Relaxed surfaces of AgLa3GeS7 (P63)

Miller indices refer to the conventional cell with roughly a = 10.5 Å, c = 5.9 Å. A slab's termination, or an adsorbate's site, needn't be the most stable one. Unless it was free, the lattice is the bulk crystal's, which may come from another functional.

A (10-10) slab (4 Ag, 4 Ge, 12 La and 28 S atoms), relaxed in r2SCAN:
48
Lattice="5.8775 0 0 0 10.5009 0 0 0 33.423" pbc="T T F"
S 1.578 1.636 7.85
S 1.648 8.53 8.425
Ge 0.831 0.008 9.083
La 0.427 6.014 9.162
S 4.53 10.468 9.306
S 3.305 5.62 9.506
La 3.188 2.499 10.014
S 0.232 3.457 10.538
La 3.261 8.448 10.989
S 1.674 0.308 11.2
S 0.268 7.528 11.423
Ag 3.096 5.246 11.978
Ag 0.134 5.207 12.23
S 3.167 2.962 12.947
S 4.654 10.117 13.203
La 0.314 2.096 13.26
S 3.188 7.056 13.673
La 0.343 7.773 14.355
S 0.244 4.785 14.612
S 1.584 10.496 15.221
Ge 3.767 10.49 15.209
La 3.252 4.645 15.388
S 4.66 1.915 15.883
S 4.658 8.92 16.528
S 1.719 6.831 16.895
S 1.722 3.335 17.54
La 0.313 0.605 18.035
Ge 0.828 5.261 18.214
S 4.523 5.255 18.202
S 3.183 0.466 18.811
La 3.281 7.978 19.068
S 0.25 8.695 19.75
La 3.253 3.154 20.163
S 1.715 5.635 20.22
S 0.228 2.289 20.476
Ag 3.073 0.043 21.193
Ag 0.158 0.005 21.445
S 3.207 8.224 22
S 4.613 4.943 22.223
La 0.322 7.303 22.434
S 3.171 1.794 22.885
La 0.249 2.752 23.409
S 0.366 10.132 23.917
S 1.591 5.284 24.117
Ge 3.77 5.243 24.34
La 3.365 9.738 24.261
S 4.586 7.221 24.998
S 4.517 3.614 25.573

A (10-10) slab (4 Ag, 4 Ge, 12 La and 28 S atoms), relaxed in r2SCAN:
48
Lattice="5.8775 0 0 0 10.5009 0 0 0 33.8281" pbc="T T F"
Ag 2.853 10.443 7.981
S 3.034 8.145 8.63
S 4.788 4.935 8.832
La 0.288 7.482 9.244
S 3.126 1.901 9.331
La 0.361 2.519 10.011
S 0.162 10.16 10.096
Ge 3.855 5.248 10.817
S 1.66 5.257 10.866
La 3.253 9.989 11.046
S 4.638 7.194 11.646
S 4.701 3.68 12.17
S 1.708 1.591 12.566
S 1.72 8.589 13.15
La 0.374 5.827 13.662
Ge 0.831 -0.001 13.871
S 4.526 0.009 13.881
S 3.207 5.68 14.513
La 3.286 2.711 14.78
S 0.26 3.38 15.345
La 3.284 8.374 15.774
S 1.723 0.348 15.889
S 0.263 7.557 16.085
Ag 3.041 5.246 16.915
Ag 0.102 5.255 16.913
S 3.201 2.944 17.743
S 4.662 10.153 17.939
La 0.345 2.127 18.054
S 3.199 7.121 18.483
La 0.347 7.79 19.048
S 0.268 4.821 19.315
S 1.587 10.492 19.947
Ge 3.77 0.001 19.957
La 3.313 4.673 20.166
S 4.659 1.912 20.678
S 4.646 8.91 21.262
S 1.762 6.821 21.658
S 1.7 3.307 22.182
La 0.315 0.512 22.782
S 4.598 5.244 22.962
Ge 0.916 5.252 23.011
S 3.101 0.341 23.733
La 3.3 7.981 23.817
S 0.187 8.6 24.497
La 3.227 3.019 24.584
S 1.849 5.566 24.996
S 0.095 2.356 25.198
Ag 5.792 0.058 25.847

A (11-21) slab (6 Ag, 6 Ge, 18 La and 42 S atoms), relaxed in r2SCAN with the first 26 atoms held:
72
Lattice="12.0339 0 0 -1.711 11.9116 0 0 0 28.2134" pbc="T T F"
S 2.337 1.15 11.892
S 11.099 3.549 12.067
S 6.239 4.786 12.562
S 0.869 6.709 12.677
S 9.304 7.06 12.803
Ag 7.216 8.327 13.021
La 9.973 0.889 13.253
S 10.359 10.691 13.369
Ge 0.132 4.781 13.523
La 3.69 5.977 13.555
S 1.692 10.133 13.588
La 4.614 10.31 13.623
S 5.082 1.235 14.025
S 1.935 3.78 14.373
La -0.538 8.279 14.708
La 2.097 0.701 14.775
S 5.666 7.799 14.845
S 8.259 2.896 14.896
Ag 8.651 9.983 14.979
La 7.848 5.789 15.077
S 10.919 5.347 15.284
S 6.721 11.431 15.41
Ge 6.149 2.467 15.481
S 11.496 1.793 15.651
S 5.208 4.463 15.807
S 1.935 6.862 15.983
S 3.631 7.873 7.99
S 6.512 11.83 8.176
Ag 4.906 5.897 8.475
S 10.191 3.078 8.576
S 6.361 4.038 8.901
Ge 9.283 1.241 9.496
S 7.531 7.686 9.507
La 5.352 9.55 9.47
S 10.97 6.695 9.552
La 1.72 7.109 9.843
La 0.623 2.675 9.951
S 0.447 9.788 10.11
La 8.712 5.045 10.292
S 11.138 0.308 10.433
S 2.725 4.434 10.623
La 9.659 9.066 10.768
S 3.58 11.583 10.917
La 5.17 2.723 10.963
Ag 5.844 6.674 11.036
S 8.141 2.08 11.262
Ge 1.514 11.038 11.525
S 3.882 8.117 11.679
S 6.882 10.477 11.898
S 9.09 8.005 16.571
S 0.073 10.466 16.735
S 3.775 10.01 16.824
Ag 10.016 11.692 17.034
La 0.632 4.148 17.183
La 6.536 9.192 17.44
La 9.229 1.729 17.455
S 6.258 1.619 17.637
Ge 2.915 8.067 17.597
S 2.892 2.439 17.836
S 8.004 4.706 17.957
La 5.074 4.155 18.457
S 4.711 6.987 18.45
La 1.986 11.574 18.54
Ge 9.127 6.49 18.571
S 8.291 11.114 18.689
S -0.761 6.497 18.817
S 11.042 3.03 19.095
La -1.313 9.37 19.145
S 1.761 8.774 19.337
Ag 0.515 1.247 19.53
S 8.143 7.865 19.895
S 0.07 11.382 20.491

A (10-11) slab (6 Ag, 6 Ge, 18 La and 42 S atoms), relaxed in r2SCAN with the first 37 atoms held:
72
Lattice="10.5009 0 0 5.2505 10.828 0 0 0 31.8211" pbc="T T F"
La 7.966 4.762 12.037
S 10.936 4.49 12.109
La 13.036 9.951 12.183
La 7.381 9.1 12.733
S 10.501 0.556 12.756
Ag 10.501 8.02 13.136
S 5.25 4.697 13.579
S 12.803 7.413 13.719
La 4.665 1.664 14.04
S 8.634 6.779 14.129
Ge 10.501 1.742 14.591
S 8.928 3.324 14.62
S 7.117 0.201 14.881
S 1.923 2.813 14.95
La 11.086 5.412 15.117
S 5.601 8.057 15.06
S 8.199 10.396 15.29
Ge 5.25 5.883 15.414
Ag 10.501 9.615 15.604
S 10.15 0.526 16.429
La 13.621 8.804 16.423
S 3.327 5.77 16.539
S 4.815 2.491 16.9
S 6.823 5.259 16.869
S 10.936 7.68 17.045
La 7.966 7.953 16.974
La 7.786 2.313 17.119
La 2.13 1.462 17.669
S 10.501 3.746 17.693
Ag 5.25 0.382 18.072
S 5.25 7.887 18.515
S 12.803 10.603 18.655
La 4.665 4.854 18.976
S 8.634 9.97 19.065
Ge 10.501 4.932 19.528
S 8.928 6.514 19.557
S 7.117 3.392 19.817
S 5.433 8.214 7.699
S 5.263 1.184 8.683
Ge 5.274 9.337 9.417
La 9.833 9.337 9.429
S 9.108 0.256 9.661
S 5.757 4.706 9.979
S 12.295 7.961 9.986
S 7.231 10.473 10.023
Ge 5.327 2.567 10.333
La 11.175 2.023 10.498
S 8.283 7.201 10.536
Ag 10.589 6.422 10.71
La 3.349 5.827 11.423
S 4.928 8.246 11.448
S 3.35 2.739 11.469
S 6.885 2.048 11.901
S 10.046 10.208 12.1
S 12.419 6.009 19.926
La 11.182 8.63 19.922
S 2.974 2.68 20.135
S 0.297 0.341 20.187
Ge 5.207 8.94 20.527
Ag 5.279 1.947 20.634
La 8.236 1.074 21.423
S 10.173 3.82 21.45
S 13.776 8.949 21.61
S 4.813 5.474 21.733
La 2.757 0.169 21.763
La 7.54 5.245 21.927
S 6.861 8.352 21.934
S 10.844 10.655 21.926
La 2.424 4.322 22.349
Ag 5.227 2.484 23.533
S 7.586 2.93 23.483
S 2.858 2.089 23.835

A (20-21) slab (6 Ag, 6 Ge, 18 La and 42 S atoms), relaxed in r2SCAN with the first 27 atoms held:
72
Lattice="10.5009 0 0 5.2505 14.8621 0 0 0 27.1314" pbc="T T F"
S 12.803 11.307 11.522
S 6.823 5.673 11.611
S 8.199 14.643 12.013
S 8.634 10.846 12.119
S 5.25 8.699 12.292
S 4.815 3.072 12.561
S 5.601 12.361 12.573
Ag 10.501 14.01 12.568
S 10.15 1.063 12.769
La 7.786 2.978 12.826
S 10.501 4.52 12.891
La 11.086 9.884 13.505
La 2.13 2.358 13.628
Ge 5.25 10.427 13.629
La 13.621 13.518 13.611
La 4.665 5.991 13.734
S 8.928 7.75 13.73
Ge 10.501 6.248 14.228
S 12.424 7.378 14.211
Ag 5.25 1.473 14.367
La 7.966 12.897 14.412
S 10.936 12.664 14.57
S 13.828 10.694 14.727
S 7.117 4.891 15.013
S 7.553 1.094 15.118
S 6.823 10.322 15.208
S 2.948 4.43 15.609
S 12.563 10.505 7.854
Ag 10.321 10.109 8.391
S 7.992 10.114 8.591
S 5.224 3.734 8.805
S 5.675 7.434 8.876
S 10.07 13.616 9.013
La 13.203 12.882 9.188
S 4.944 11.231 9.257
S 5.221 14.625 9.289
La 3.329 9.045 9.817
Ge 5.277 5.56 9.958
La 7.327 12.489 9.95
S 9.041 3.137 10.078
La 4.643 1.304 10.196
La 11.16 5.193 10.242
S 1.941 2.636 10.535
Ge 10.482 1.518 10.572
S 10.825 7.876 10.706
La 7.912 8.403 10.689
Ag 10.478 11.781 10.68
S 3.328 6.038 11.072
S 7.14 0.26 11.467
S 3.374 0.631 15.677
S 5.251 13.498 16.005
Ag 5.249 3.845 16.247
S 10.761 2.255 16.322
S 10.148 5.725 16.379
La 7.714 7.402 16.407
S 10.536 9.202 16.553
S 4.805 7.979 16.674
Ge 10.704 11.308 16.977
La 12.748 6.791 17.122
La 4.685 10.867 17.056
La 11.214 14.66 17.073
La 8.212 3.305 17.304
Ge 10.453 0.353 17.506
S 9.018 12.5 17.512
La 2.708 2.581 17.924
S 12.564 12.02 17.87
S 5.556 2.335 18.201
S 8.501 0.625 18.507
S 7.564 5.748 18.609
Ag 5.162 5.469 18.744
S 1.543 0.212 18.977
S 2.796 5.131 19.195
